Relaxed structures from a DFT study of an O vacancy holding one H in amorphous In-Ga-Zn oxide (In:Ga:Zn = 2:3:1)

They can include metastable forms and reference structures, such as a clean host or a free molecule. Learned potentials proposed many of the starting structures, and made any amorphous part.

A periodic cell (Ga36HIn24O101Zn12, charge +1), relaxed in r2SCAN:
174
Lattice="12.9819 0 0 0 12.9819 0 0 0 12.9819" pbc="T T T"
O 10.497 10.74 0.009
Ga 8.591 4.753 0.308
O 0.372 9.512 0.251
Ga 2.829 3.225 0.506
O 2.267 12.039 0.615
O 7.052 3.814 0.767
O 3.606 9.02 0.771
O 7.032 10.826 0.896
O 6.593 7.915 1.038
Ga 8.843 10.581 0.972
In 1.087 0.785 1.086
O 12.831 2.525 1.05
O 1.734 4.712 1.063
Ga 0.369 6.133 1.179
O 11.737 7.186 1.157
O 10.065 4.202 1.272
Ga 3.251 5.796 1.342
In 11.415 9.234 1.319
In 6.78 12.891 1.281
O 4.255 4.16 1.362
O 9.305 8.814 1.406
In 3.917 11.023 1.469
Zn 1.758 9.035 1.588
Ga 5.001 8.29 1.828
O 10.357 1.075 1.915
O 2.771 1.883 1.903
O 1.655 7.189 2.035
Ga 5.847 3.906 2.184
O 4.878 12.682 2.17
Ga 7.983 7.846 2.261
Ga 9.829 2.778 2.412
O 8.46 6.076 2.531
O 4.304 6.762 2.506
Ga 12.762 3.396 2.616
O 12.534 5.209 2.62
In 10.598 6.139 2.57
O 9.741 11.146 2.592
Ga 4.162 1.216 2.906
O 5.054 9.767 2.916
O 7.96 0.332 3.025
O 12.636 9.858 2.99
O 5.702 2.242 3.054
O 2.489 10.334 3.073
O 0.792 12.939 3.097
Ga 9.771 12.861 3.181
O 8.316 3.095 3.452
Ga 0.906 11.151 3.518
O 6.143 4.996 3.607
O 11.206 3.035 3.658
Zn 1.579 7.096 3.95
O 10.765 7.924 3.909
O 7.928 8.753 3.867
O 0.934 2.837 3.956
Ga 7.144 1.612 4.093
Ga 7.962 4.869 4.093
Zn 9.409 9.956 4.101
O 2.445 5.418 4.313
Ga 1.506 1.141 4.352
Ga 3.973 9.762 4.403
In 4.447 6.154 4.498
O 3.347 1.022 4.57
O 9.822 5.392 4.595
Ga 12.104 9.018 4.619
O 10.601 0.064 4.828
O 5.995 0.195 4.848
O 3.247 8.089 4.823
Ga 11.071 4.146 5.123
Ga 1.343 4.24 5.103
O 0.399 7.881 5.32
O 0.615 10.901 5.346
O 6.079 7.268 5.389
O 10.898 10.199 5.437
Zn 9.875 7.182 5.482
Ga 7.124 8.784 5.546
O 5.667 10.064 5.54
O 12.654 4.931 5.624
Ga 6.647 11.726 5.743
O 8.19 10.751 5.758
Zn 12.049 12.045 5.758
O 0.845 0.44 5.932
O 7.782 1.857 5.87
O 7.492 4.659 5.969
O 3.162 10.589 6.018
In 9.707 1.267 6.239
In 4.703 0.954 6.325
O 4.625 5.262 6.413
O 10.425 3.187 6.544
O 2.06 3.409 6.542
In 2.088 8.593 6.501
Ga 1.884 11.916 6.497
Ga 6.348 5.946 6.616
O 8.511 8.018 6.609
Ga 7.241 3.161 7.114
In 12.726 6.401 7.209
O 10.873 7.198 7.213
In 9.767 10.752 7.17
O 3.042 0.327 7.406
O 1.804 6.426 7.409
O 5.804 12.23 7.351
O 5.501 2.498 7.469
In 4.751 10.246 7.531
In 1.403 1.819 7.69
O 9.48 12.802 7.665
O 12.293 1.557 7.808
In 3.165 4.824 7.757
O 11.759 11.427 7.869
O 3.665 8.48 8.048
Ga 11.387 3.152 8.13
O 0.685 8.784 8.088
Ga 9.402 7.682 8.246
O 6.641 6.328 8.324
O 6.403 9.212 8.309
O 1.492 11.523 8.27
O 12.27 4.683 8.515
O 8.063 3.553 8.662
Ga 0.11 10.409 8.727
O 9.512 9.518 8.887
In 11.095 0.207 8.988
O 2.879 3.236 9.051
O 10.4 2.206 9.34
Zn 4.737 2.559 9.291
In 2.17 7.549 9.269
In 5.374 7.637 9.326
O 4.132 11.239 9.251
Zn 5.715 12.534 9.318
Ga 2.731 12.675 9.283
O 3.753 6.099 9.617
Zn 7.583 9.836 9.607
O 1.523 1.109 9.666
O 9.149 6.603 9.717
In 7.458 5.141 9.836
O 4.38 0.773 10.086
O 0.426 6.708 10.056
Ga 12.689 5.036 10.298
O 7.057 11.63 10.366
O 5.646 3.858 10.5
O 12.574 10.267 10.528
O 10.08 12.218 10.614
O 7.822 1.463 10.745
Ga 9.306 2.607 10.706
Ga 2.021 2.669 10.709
Ga 3.679 10.387 10.852
O 0.397 3.518 11.025
O 6.176 6.443 11.018
O 2.279 8.897 10.956
O 5.026 9.037 10.972
In 10.283 10.025 10.967
O 2.388 11.798 10.956
Ga 8.31 12.732 11.099
Ga 4.402 5.199 11.197
Ga 10.132 6.548 11.339
O 11.255 5.091 11.448
O 11.047 8.139 11.411
O 8.088 9.328 11.441
O 8.386 4.013 11.488
In 0.152 8.188 11.555
O 3.273 3.777 11.711
In 6.558 2.698 11.977
Zn 6.412 10.38 12.041
O 10.454 2.057 12.067
Zn 3.722 8.05 12.082
In 0.771 11.285 12.127
In 3.814 0.25 12.162
Zn 7.285 7.593 12.172
O 4.65 11.282 12.318
O 2.245 1.651 12.37
Zn 11.948 3.219 12.403
O 3.84 6.296 12.619
O 8.827 6.444 12.64
H 0.722 6.646 12.587
O 5.639 1.13 12.919
O 12.627 12.809 12.863
In 10.635 0.18 12.952
O 8.558 12.712 12.95

A periodic cell (Ga36HIn24O101Zn12, charge +1), relaxed in HSE06:
174
Lattice="12.9819 0 0 0 12.9819 0 0 0 12.9819" pbc="T T T"
O 10.502 10.724 0.01
O 0.368 9.518 0.244
Ga 8.599 4.738 0.275
Ga 2.83 3.232 0.51
O 2.261 12.031 0.612
O 7.055 3.812 0.748
O 3.616 9.03 0.778
O 7.044 10.84 0.878
O 12.861 2.519 1.049
Ga 8.851 10.588 0.973
In 1.107 0.778 1.079
O 1.75 4.732 1.06
O 6.595 7.923 1.061
Ga 0.372 6.148 1.195
O 11.735 7.198 1.181
O 10.043 4.208 1.276
Ga 3.274 5.791 1.33
In 11.417 9.234 1.32
In 6.778 12.885 1.27
O 4.263 4.155 1.362
O 9.31 8.829 1.427
In 3.904 11.032 1.474
Zn 1.762 9.038 1.575
Ga 5 8.298 1.841
O 10.346 1.09 1.911
O 2.773 1.885 1.9
O 1.64 7.205 2.052
Ga 5.858 3.899 2.173
O 4.875 12.688 2.152
Ga 7.99 7.859 2.277
Ga 9.82 2.791 2.414
O 4.287 6.774 2.513
Ga 12.764 3.388 2.611
O 12.518 5.193 2.594
O 8.475 6.104 2.572
In 10.598 6.141 2.577
O 9.718 11.165 2.596
Ga 4.163 1.218 2.899
O 5.029 9.776 2.925
O 7.95 0.35 3
O 12.605 9.877 2.998
O 5.697 2.245 3.057
O 2.473 10.333 3.07
O 0.81 12.941 3.09
Ga 9.757 12.878 3.171
O 8.306 3.1 3.443
Ga 0.896 11.153 3.513
O 11.208 3.032 3.645
O 6.141 4.998 3.587
O 10.769 7.9 3.927
O 7.921 8.767 3.878
O 0.936 2.837 3.955
Zn 1.596 7.103 3.963
Ga 7.136 1.609 4.084
Ga 7.956 4.872 4.089
Zn 9.388 9.986 4.115
Ga 1.514 1.141 4.348
O 2.446 5.418 4.338
Ga 3.956 9.758 4.413
In 4.448 6.14 4.492
O 3.354 1.028 4.563
O 9.823 5.365 4.606
Ga 12.089 9.012 4.617
O 10.579 0.072 4.822
O 3.244 8.089 4.842
O 6.012 0.182 4.861
Ga 11.074 4.126 5.118
Ga 1.343 4.232 5.106
O 0.401 7.902 5.325
O 0.611 10.934 5.34
O 6.069 7.255 5.384
O 10.891 10.195 5.443
Zn 9.872 7.157 5.489
Ga 7.118 8.764 5.549
O 12.651 4.927 5.61
O 5.663 10.046 5.555
O 7.784 1.873 5.849
O 8.188 10.746 5.782
Ga 6.638 11.702 5.753
Zn 12.03 12.041 5.751
O 0.856 0.462 5.934
O 7.464 4.662 5.955
O 3.151 10.584 6.025
In 9.682 1.26 6.233
In 4.704 0.93 6.316
O 4.607 5.262 6.412
O 10.474 3.138 6.534
In 2.083 8.587 6.514
Ga 1.876 11.922 6.498
O 2.024 3.425 6.572
Ga 6.329 5.944 6.619
O 8.498 7.988 6.614
Ga 7.216 3.164 7.093
In 12.716 6.373 7.193
O 10.884 7.198 7.216
In 9.773 10.747 7.174
O 5.792 12.208 7.349
O 3.048 0.322 7.397
O 5.495 2.471 7.444
O 1.78 6.431 7.429
In 4.74 10.229 7.538
O 9.487 12.795 7.644
In 1.417 1.807 7.688
In 3.15 4.843 7.756
O 12.325 1.547 7.882
O 11.749 11.424 7.878
Ga 11.4 3.132 8.14
O 3.655 8.475 8.05
O 0.709 8.812 8.103
Ga 9.41 7.68 8.24
O 6.599 6.314 8.328
O 6.381 9.207 8.334
O 1.474 11.558 8.272
O 12.254 4.683 8.516
O 8.019 3.563 8.639
Ga 0.113 10.425 8.736
O 9.508 9.514 8.876
In 11.074 0.201 8.979
O 2.915 3.272 9.056
O 4.118 11.23 9.25
O 10.362 2.196 9.311
Zn 4.75 2.558 9.277
In 2.163 7.562 9.276
In 5.367 7.635 9.34
Zn 5.714 12.512 9.315
Ga 2.738 12.674 9.283
O 3.746 6.12 9.629
Zn 7.588 9.836 9.607
O 1.579 1.137 9.66
O 9.145 6.596 9.701
In 7.45 5.139 9.823
O 4.398 0.767 10.084
O 0.442 6.714 10.08
Ga 12.693 5.048 10.292
O 7.064 11.633 10.374
O 5.649 3.852 10.517
O 12.577 10.271 10.534
O 10.078 12.198 10.595
Ga 9.326 2.594 10.718
Ga 2.05 2.688 10.703
O 7.847 1.457 10.771
Ga 3.671 10.388 10.856
O 0.419 3.531 11.004
O 6.187 6.442 11.009
O 2.28 8.898 10.963
O 5.021 9.043 10.978
In 10.279 10.018 10.974
O 2.38 11.798 10.956
Ga 8.324 12.722 11.107
Ga 4.403 5.201 11.191
Ga 10.13 6.544 11.319
O 11.259 5.097 11.431
O 11.047 8.135 11.386
O 8.096 9.328 11.44
O 8.398 4.003 11.468
In 0.144 8.196 11.556
O 3.271 3.79 11.72
O 10.501 2.041 12.043
In 6.569 2.691 11.969
Zn 6.406 10.386 12.034
In 3.829 0.254 12.146
Zn 3.719 8.054 12.089
In 0.769 11.288 12.128
Zn 7.288 7.587 12.184
O 4.636 11.289 12.319
O 2.274 1.652 12.368
Zn 12.002 3.193 12.38
O 3.869 6.3 12.62
O 8.832 6.432 12.626
H 0.716 6.662 12.595
O 5.661 1.119 12.903
O 12.629 12.802 12.877
In 10.647 0.189 12.967
O 8.586 12.706 12.951

A periodic cell (Ga36HIn24O101Zn12, charge -1), relaxed in r2SCAN:
174
Lattice="12.9819 0 0 0 12.9819 0 0 0 12.9819" pbc="T T T"
O 8.604 12.719 0.002
H 12.4 4.932 0.123
Ga 8.608 4.825 0.349
O 0.366 9.54 0.263
Ga 2.895 3.196 0.526
O 2.322 12.031 0.585
O 7.097 3.83 0.804
O 3.615 9.014 0.767
Ga 8.87 10.598 0.934
O 7.053 10.829 0.893
O 6.602 7.911 1.02
In 1.138 0.733 1.089
O 1.807 4.629 1.12
O 12.875 2.422 1.214
Ga 0.302 5.854 1.161
O 11.795 7.201 1.196
O 4.312 4.175 1.336
O 10.063 4.238 1.335
Ga 3.241 5.805 1.326
In 11.448 9.262 1.302
In 6.804 12.891 1.275
O 9.329 8.832 1.402
Zn 1.75 8.958 1.521
In 3.929 11.011 1.464
Ga 5.008 8.276 1.81
O 10.355 1.09 1.932
O 2.829 1.851 1.917
O 1.62 7.08 1.915
Ga 5.872 3.916 2.197
Ga 8.005 7.854 2.226
O 4.918 12.656 2.186
Ga 9.832 2.788 2.439
O 8.475 6.084 2.506
O 4.291 6.765 2.504
In 10.631 6.145 2.595
O 9.743 11.153 2.577
Ga 12.756 3.351 2.733
O 12.562 5.181 2.802
Ga 4.21 1.19 2.925
O 5.065 9.75 2.912
O 7.969 0.335 3.036
O 12.609 9.896 3
O 5.722 2.252 3.069
O 2.491 10.293 3.054
O 0.859 12.925 3.111
Ga 9.778 12.858 3.179
O 8.309 3.107 3.464
Ga 0.926 11.13 3.517
O 6.147 5.023 3.61
O 11.176 3.007 3.737
O 7.918 8.747 3.838
Zn 1.505 7.06 3.853
O 10.755 7.91 3.915
Ga 7.161 1.616 4.104
O 0.942 2.838 4.062
Ga 7.961 4.885 4.093
Zn 9.404 9.952 4.074
O 2.406 5.425 4.317
Ga 1.553 1.144 4.356
Ga 3.96 9.751 4.385
In 4.403 6.163 4.494
O 3.387 1.026 4.586
O 9.804 5.394 4.609
Ga 12.1 9.015 4.599
O 10.623 0.04 4.822
O 5.998 0.204 4.844
O 3.258 8.079 4.805
Ga 11.056 4.164 5.177
Ga 1.301 4.295 5.176
O 0.433 7.919 5.231
O 0.645 10.926 5.348
O 6.062 7.246 5.399
O 10.89 10.175 5.414
Zn 9.917 7.174 5.508
Ga 7.112 8.755 5.506
O 5.69 10.05 5.537
O 12.613 4.974 5.702
O 8.216 10.808 5.685
Ga 6.649 11.723 5.72
Zn 12.077 12.048 5.772
O 0.881 0.458 5.934
O 7.808 1.839 5.874
O 7.476 4.657 5.962
O 3.193 10.601 5.998
In 9.731 1.219 6.243
In 4.731 0.962 6.345
O 4.572 5.219 6.383
In 2.08 8.529 6.484
Ga 1.919 11.924 6.488
O 10.357 3.172 6.558
O 2.026 3.454 6.609
Ga 6.286 5.898 6.61
O 8.525 8.072 6.575
Ga 7.291 3.159 7.113
In 9.756 10.76 7.123
O 10.847 7.132 7.26
O 5.824 12.222 7.334
O 3.057 0.366 7.407
O 1.815 6.481 7.369
O 5.559 2.487 7.486
In 12.713 6.332 7.456
In 4.757 10.228 7.524
O 12.195 1.44 7.737
In 1.329 1.828 7.667
O 9.438 12.785 7.69
In 3.138 4.894 7.809
O 11.755 11.442 7.762
Ga 11.309 3.04 8.136
O 3.643 8.492 8.066
O 0.686 8.848 8.068
Ga 9.379 7.747 8.224
O 6.495 6.261 8.33
O 6.416 9.214 8.337
O 1.501 11.58 8.259
O 12.402 4.417 8.443
O 8.118 3.604 8.635
Ga 0.105 10.471 8.689
O 9.522 9.568 8.865
In 11.078 0.132 9.015
O 2.936 3.293 9.088
O 4.157 11.27 9.224
Zn 4.763 2.587 9.293
In 2.061 7.642 9.341
In 5.337 7.657 9.346
Zn 5.731 12.544 9.302
Ga 2.742 12.727 9.271
O 10.411 2.144 9.429
O 1.526 1.177 9.637
Zn 7.605 9.864 9.628
O 3.683 6.164 9.672
O 0.256 6.592 9.697
O 8.97 6.742 9.691
In 7.438 5.139 9.828
O 4.407 0.798 10.075
Ga 12.617 4.931 10.225
O 12.466 10.607 10.42
O 7.081 11.683 10.368
O 5.668 3.868 10.513
Ga 2.048 2.718 10.713
O 10.077 12.251 10.662
Ga 3.728 10.43 10.83
O 7.951 1.542 10.851
Ga 9.463 2.71 10.859
O 2.358 9.067 10.909
In 10.391 10.045 10.949
O 2.429 11.883 10.949
O 10.973 5.011 11.014
O 6.163 6.438 11.025
O 5.083 9.054 11.001
O 0.422 3.536 11.072
Ga 8.327 12.776 11.127
Ga 4.411 5.232 11.211
Ga 10.076 6.591 11.213
O 11.092 8.122 11.343
O 8.383 4.059 11.531
O 8.115 9.358 11.453
O 3.31 3.795 11.735
In 0.149 7.66 11.92
In 6.604 2.731 12.001
Zn 3.645 8.082 12.046
Zn 6.428 10.37 12.044
In 0.79 11.212 12.048
Zn 7.288 7.617 12.137
In 3.83 0.259 12.155
O 10.6 2.151 12.197
O 4.687 11.302 12.313
O 2.269 1.671 12.373
Zn 12.105 3.316 12.602
O 3.857 6.34 12.629
O 8.856 6.49 12.617
O 5.666 1.146 12.922
O 12.676 12.756 12.878
In 10.7 0.207 12.956
O 10.524 10.747 12.98

A periodic cell (Ga36HIn24O101Zn12, charge -1), relaxed in HSE06:
174
Lattice="12.9819 0 0 0 12.9819 0 0 0 12.9819" pbc="T T T"
O 8.631 12.713 0.002
H 12.419 4.957 0.128
Ga 8.626 4.792 0.3
O 0.365 9.566 0.265
Ga 2.901 3.204 0.532
O 2.32 12.041 0.578
O 7.103 3.827 0.782
O 3.627 9.024 0.772
Ga 8.88 10.599 0.933
O 7.067 10.841 0.873
O 6.605 7.917 1.048
In 1.15 0.741 1.079
O 1.823 4.639 1.132
O 12.891 2.426 1.214
Ga 0.31 5.857 1.192
O 11.797 7.204 1.228
O 4.324 4.176 1.335
O 10.048 4.245 1.338
Ga 3.26 5.806 1.318
In 11.455 9.256 1.289
In 6.8 12.881 1.265
O 9.338 8.842 1.423
Zn 1.753 8.955 1.5
In 3.91 11.02 1.465
Ga 5.008 8.287 1.825
O 10.345 1.108 1.929
O 2.833 1.856 1.913
O 1.62 7.085 1.919
Ga 5.886 3.914 2.186
Ga 8.012 7.865 2.245
O 4.913 12.659 2.17
Ga 9.826 2.804 2.446
O 4.283 6.776 2.512
O 8.493 6.113 2.568
In 10.632 6.149 2.612
O 9.716 11.173 2.577
Ga 12.759 3.345 2.736
O 12.55 5.17 2.809
Ga 4.211 1.192 2.914
O 5.037 9.766 2.918
O 7.957 0.357 3.007
O 12.569 9.923 2.998
O 2.47 10.29 3.045
O 5.717 2.256 3.065
O 0.878 12.931 3.099
Ga 9.762 12.874 3.166
O 8.301 3.116 3.458
Ga 0.911 11.135 3.502
O 6.147 5.02 3.598
O 11.18 3.004 3.729
O 7.907 8.77 3.844
Zn 1.541 7.07 3.861
O 10.755 7.895 3.937
Ga 7.15 1.618 4.09
O 0.948 2.841 4.064
Ga 7.96 4.893 4.095
Zn 9.395 9.969 4.075
Ga 1.563 1.145 4.348
O 2.413 5.424 4.344
Ga 3.94 9.75 4.391
In 4.412 6.155 4.492
O 3.396 1.031 4.576
O 9.813 5.368 4.633
Ga 12.09 9.017 4.587
O 10.593 0.045 4.814
O 3.263 8.076 4.817
O 6.014 0.192 4.853
Ga 11.066 4.141 5.181
Ga 1.304 4.29 5.187
O 0.451 7.961 5.207
O 0.636 10.963 5.331
O 6.064 7.242 5.393
O 10.882 10.175 5.416
Zn 9.924 7.148 5.524
Ga 7.114 8.748 5.511
O 5.681 10.036 5.549
O 12.614 4.96 5.713
O 8.204 10.788 5.714
Ga 6.636 11.699 5.728
Zn 12.047 12.032 5.763
O 0.895 0.479 5.929
O 7.795 1.861 5.854
O 7.454 4.667 5.957
O 3.179 10.598 5.998
In 9.685 1.203 6.23
In 4.732 0.94 6.334
O 4.566 5.235 6.391
O 10.401 3.107 6.546
In 2.077 8.513 6.489
Ga 1.908 11.928 6.482
O 1.998 3.466 6.643
Ga 6.28 5.913 6.617
O 8.518 8.044 6.582
Ga 7.257 3.167 7.094
In 9.755 10.74 7.125
O 10.868 7.143 7.268
O 5.812 12.206 7.332
O 3.066 0.357 7.395
O 1.8 6.482 7.365
O 5.545 2.468 7.461
In 12.706 6.295 7.473
In 4.742 10.215 7.526
In 1.346 1.806 7.658
O 9.44 12.767 7.663
O 12.239 1.42 7.817
In 3.132 4.913 7.807
O 11.741 11.429 7.765
Ga 11.317 3.001 8.143
O 3.636 8.485 8.06
O 0.715 8.877 8.078
Ga 9.39 7.737 8.223
O 6.478 6.266 8.336
O 1.48 11.619 8.254
O 6.393 9.215 8.354
O 12.336 4.42 8.464
O 8.068 3.608 8.619
Ga 0.11 10.486 8.693
O 9.518 9.557 8.858
In 11.053 0.113 8.999
O 2.978 3.347 9.106
O 4.144 11.262 9.219
Zn 4.774 2.585 9.283
In 2.055 7.653 9.34
Zn 5.732 12.522 9.299
Ga 2.752 12.727 9.27
O 10.358 2.115 9.395
In 5.33 7.66 9.354
O 1.59 1.21 9.627
Zn 7.607 9.854 9.63
O 3.68 6.188 9.68
O 0.269 6.574 9.659
O 8.985 6.718 9.678
In 7.429 5.139 9.819
O 4.425 0.789 10.075
Ga 12.617 4.94 10.232
O 12.469 10.617 10.422
O 7.084 11.676 10.376
O 5.672 3.862 10.531
O 10.069 12.228 10.636
Ga 2.074 2.742 10.709
Ga 3.723 10.431 10.829
O 7.95 1.52 10.873
Ga 9.457 2.671 10.852
O 2.379 9.061 10.899
O 2.42 11.88 10.945
O 6.166 6.435 11.017
O 5.086 9.06 11.002
In 10.401 10.045 10.952
O 0.439 3.546 11.059
O 11.002 5.041 11.058
Ga 8.335 12.755 11.137
Ga 4.41 5.236 11.204
Ga 10.073 6.6 11.213
O 11.086 8.129 11.337
O 8.395 4.038 11.504
O 8.114 9.346 11.453
O 3.31 3.811 11.746
In 0.147 7.656 11.92
In 6.604 2.72 11.996
Zn 6.422 10.37 12.037
In 0.781 11.228 12.049
In 3.834 0.258 12.143
Zn 3.654 8.086 12.051
O 10.625 2.142 12.168
Zn 7.283 7.608 12.154
O 4.672 11.306 12.312
O 2.296 1.677 12.372
Zn 12.132 3.316 12.592
O 3.872 6.343 12.629
O 8.849 6.473 12.61
O 5.68 1.133 12.911
O 12.672 12.764 12.888
In 10.707 0.227 12.973
O 10.528 10.733 12.978

A periodic cell (Ga36HIn24O101Zn12, charge +1), relaxed in r2SCAN:
174
Lattice="12.9819 0 0 0 12.9819 0 0 0 12.9819" pbc="T T T"
O 10.536 10.797 0.004
O 0.271 9.503 0.207
Ga 8.536 4.92 0.435
Ga 2.846 3.188 0.544
O 2.043 11.753 0.746
O 7.047 3.884 0.786
O 3.598 9.022 0.803
Ga 8.829 10.616 0.912
O 7.006 10.812 0.907
O 6.568 7.918 1.034
In 1.196 0.637 1.134
O 0.033 2.404 1.118
O 1.781 4.69 1.097
O 11.703 7.226 1.133
O 10.086 4.248 1.208
Ga 0.427 6.086 1.185
Ga 3.286 5.791 1.338
In 6.773 12.878 1.295
O 4.269 4.144 1.371
O 9.295 8.857 1.357
In 11.396 9.296 1.383
Zn 1.703 9.08 1.523
In 3.893 11.017 1.484
O 10.379 1.071 1.881
O 2.812 1.835 1.931
Ga 4.988 8.294 1.852
O 1.644 7.225 2.05
Ga 5.851 3.906 2.201
Ga 7.998 7.857 2.201
O 4.862 12.679 2.159
Ga 9.86 2.796 2.329
O 8.463 6.053 2.378
O 4.305 6.754 2.525
Ga 12.805 3.374 2.605
O 12.547 5.186 2.593
In 10.623 6.132 2.553
O 9.765 11.153 2.556
O 5.073 9.758 2.949
O 7.981 0.316 3.02
Ga 4.201 1.205 2.951
O 12.667 9.863 3.019
O 5.734 2.239 3.057
O 2.528 10.316 3.139
O 0.811 12.927 3.153
Ga 9.798 12.87 3.164
O 8.345 3.092 3.397
O 11.21 3.05 3.611
O 6.158 5.007 3.608
Ga 0.95 11.135 3.553
O 7.967 8.699 3.848
O 10.796 7.894 3.875
O 0.94 2.85 3.992
Zn 1.585 7.151 3.958
Ga 7.181 1.607 4.081
Ga 7.959 4.839 4.081
Zn 9.367 10.018 4.096
O 2.405 5.442 4.331
Ga 1.528 1.159 4.369
Ga 3.961 9.754 4.419
O 9.784 5.399 4.542
In 4.408 6.145 4.513
O 3.367 1.051 4.602
Ga 12.096 9.007 4.625
O 10.64 0.066 4.806
O 5.999 0.204 4.83
O 3.242 8.086 4.877
Ga 11.042 4.148 5.087
Ga 1.309 4.27 5.129
O 6.049 7.229 5.387
Zn 9.848 7.209 5.432
O 0.392 7.893 5.357
O 10.888 10.187 5.409
O 0.654 10.912 5.383
Ga 7.088 8.733 5.484
O 12.604 4.957 5.611
O 5.705 10.046 5.557
O 8.245 10.858 5.67
Ga 6.653 11.726 5.712
O 7.826 1.864 5.838
Zn 12.085 12.06 5.756
O 0.872 0.465 5.952
O 7.493 4.659 5.958
O 3.2 10.6 6.047
In 9.741 1.251 6.223
In 4.733 0.956 6.334
O 4.583 5.225 6.411
O 10.411 3.195 6.522
Ga 1.922 11.934 6.505
O 1.978 3.496 6.621
Ga 6.307 5.904 6.619
O 8.483 8.056 6.56
In 2.075 8.607 6.556
Ga 7.296 3.16 7.099
In 9.768 10.814 7.129
In 12.694 6.417 7.194
O 10.835 7.2 7.172
O 5.826 12.22 7.33
O 3.067 0.352 7.416
O 5.569 2.487 7.453
O 1.756 6.495 7.48
In 4.769 10.242 7.555
In 1.393 1.826 7.678
O 9.46 12.847 7.695
O 12.271 1.567 7.806
In 3.127 4.917 7.81
O 11.761 11.502 7.76
Ga 11.353 3.156 8.121
O 3.635 8.513 8.105
O 0.642 8.835 8.136
Ga 9.382 7.764 8.182
O 6.546 6.29 8.331
O 1.511 11.555 8.275
O 6.409 9.215 8.361
O 12.23 4.69 8.535
O 8.096 3.581 8.647
Ga 0.078 10.492 8.694
O 9.519 9.576 8.842
In 11.097 0.211 9.011
O 2.96 3.285 9.064
Zn 4.818 2.615 9.251
O 4.151 11.27 9.27
Zn 5.742 12.549 9.277
Ga 2.741 12.686 9.287
O 10.453 2.245 9.418
In 2.078 7.66 9.376
In 5.343 7.657 9.354
O 9.069 6.685 9.639
Zn 7.609 9.86 9.636
O 1.568 1.155 9.653
O 3.702 6.16 9.665
In 7.448 5.142 9.831
O 4.452 0.832 10.043
O 0.477 6.602 10.192
Ga 12.745 4.942 10.29
O 12.435 10.684 10.415
O 7.033 11.658 10.392
O 5.66 3.888 10.522
O 10.037 12.272 10.626
Ga 2.14 2.674 10.688
O 7.876 1.518 10.807
Ga 9.377 2.64 10.808
In 10.386 10.101 10.926
Ga 3.691 10.432 10.883
O 0.424 3.415 11.009
O 6.168 6.458 11.015
O 2.34 9.04 10.983
O 5.085 9.082 11.041
O 2.437 11.907 11.012
Ga 8.284 12.763 11.115
Ga 4.397 5.23 11.203
Ga 9.977 6.779 11.242
O 11.136 5.228 11.309
O 11.12 8.182 11.294
O 8.434 4.071 11.526
O 8.153 9.366 11.454
O 3.278 3.795 11.745
In 6.619 2.77 12.003
Zn 6.401 10.393 12.049
In 0.731 11.248 12.043
In 3.956 0.324 12.071
O 10.537 2.015 12.121
In 0.059 7.624 12.064
Zn 3.685 8.088 12.093
H 11.054 4.767 12.162
Zn 7.199 7.67 12.154
Zn 12.407 2.345 12.261
O 2.324 1.614 12.385
O 4.639 11.342 12.371
O 12.691 0.055 12.629
O 3.861 6.328 12.632
O 8.786 6.541 12.597
In 10.64 0.076 12.949
O 5.709 1.181 12.933
O 8.543 12.669 12.97
